Relaxed crystal structures

YTi2O5 (Pmn21), relaxed in r2SCAN+U:
{"group": "Pmn2_1", "cell": {"a": 3.52, "b": 4.974, "c": 11.677}, "sites": [["Y", "2a", 0, 0.1656, 0], ["Ti", "2a", 0, 0.3702, 0.3471], ["Ti", "2a", 0, 0.3814, 0.6589], ["O", "2a", 0, 0.0235, 0.3925], ["O", "2a", 0, 0.0387, 0.6233], ["O", "2a", 0, 0.4339, 0.829], ["O", "2a", 0, 0.4583, 0.1714], ["O", "2a", 0, 0.5333, 0.5079]]}

PbTi2O6 (C2/m), relaxed in r2SCAN+U:
{"group": "C2/m", "cell": {"a": 9.845, "b": 3.664, "c": 6.71, "beta": 115.9}, "sites": [["Pb", "2a", 0, 0, 0], ["Ti", "4i", 0.177, 0, 0.6151], ["O", "4i", 0.0153, 0, 0.6928], ["O", "4i", 0.2893, 0, 0.4144], ["O", "4i", 0.3487, 0, 0.8953]]}

HfTiO4 (P-1), relaxed in r2SCAN+U:
{"group": "P-1", "cell": {"a": 4.882, "b": 5.024, "c": 5.353, "alpha": 94.43, "beta": 91.93, "gamma": 94.3}, "sites": [["Hf", "2i", 0.0237, 0.2784, 0.2174], ["Ti", "2i", 0.4755, 0.2439, 0.6897], ["O", "2i", 0.218, 0.0837, 0.8829], ["O", "2i", 0.2469, 0.5912, 0.0776], ["O", "2i", 0.2563, 0.5257, 0.5624], ["O", "2i", 0.2906, 0.044, 0.3856]]}

TiO2 (I4/m), no spin, relaxed in r2SCAN+U:
{"group": "I4/m", "cell": {"a": 10.202, "c": 2.972}, "sites": [["Ti", "8h", 0.3551, 0.172, 0], ["O", "8h", 0.1571, 0.2101, 0], ["O", "8h", 0.5409, 0.1635, 0]]}

PbTiO4 (I41md), relaxed in r2SCAN+U:
{"group": "I4_1md", "cell": {"a": 6.743, "c": 6.423}, "sites": [["Pb", "4a", 0, 0, 0], ["Ti", "4a", 0, 0, 0.4951], ["O", "8b", 0, 0.302, 0.5201], ["O", "8b", 0, 0.3108, 0.9761]]}

HfTi3O8 (P2/c), relaxed in r2SCAN+U:
{"group": "P2/c", "cell": {"a": 4.986, "b": 5.571, "c": 10.462, "beta": 117.36}, "sites": [["Hf", "2e", 0, 0.1708, 0.25], ["Ti", "2f", 0.5, 0.8102, 0.25], ["Ti", "4g", 0.2539, 0.3291, 0.0012], ["O", "4g", 0.191, 0.3904, 0.6167], ["O", "4g", 0.2293, 0.1079, 0.131], ["O", "4g", 0.2848, 0.1287, 0.8623], ["O", "4g", 0.3213, 0.3851, 0.393]]}

HfTi2O6 (C2/m), relaxed in r2SCAN+U:
{"group": "C2/m", "cell": {"a": 9.839, "b": 3.63, "c": 6.626, "beta": 118.84}, "sites": [["Hf", "2a", 0, 0, 0], ["Ti", "4i", 0.1776, 0, 0.622], ["O", "4i", 0.0214, 0, 0.7038], ["O", "4i", 0.2765, 0, 0.3975], ["O", "4i", 0.3588, 0, 0.908]]}

Rb2Ti4O9 (C2/m), relaxed in r2SCAN+U:
{"group": "C2/m", "cell": {"a": 19.133, "b": 3.802, "c": 12.082, "beta": 106.67}, "sites": [["Rb", "4i", 0.0203, 0, 0.3309], ["Rb", "4i", 0.0837, 0, 0.0825], ["Ti", "4i", 0.2537, 0, 0.8342], ["Ti", "4i", 0.2951, 0, 0.6034], ["Ti", "4i", 0.3348, 0, 0.3755], ["Ti", "4i", 0.3731, 0, 0.1394], ["O", "4i", 0.1544, 0, 0.8563], ["O", "4i", 0.1943, 0, 0.6416], ["O", "4i", 0.2309, 0, 0.4219], ["O", "4i", 0.2673, 0, 0.2003], ["O", "4i", 0.3147, 0, 0.9736], ["O", "4i", 0.3345, 0, 0.7568], ["O", "4i", 0.3727, 0, 0.5377], ["O", "4i", 0.4096, 0, 0.3175], ["O", "4i", 0.4592, 0, 0.1217]]}

PbTiO4 (I41md), relaxed in r2SCANh:
{"group": "I4_1md", "cell": {"a": 6.714, "c": 6.381}, "sites": [["Pb", "4a", 0, 0, 0], ["Ti", "4a", 0, 0, 0.4954], ["O", "8b", 0, 0.3022, 0.5208], ["O", "8b", 0, 0.3102, 0.9766]]}
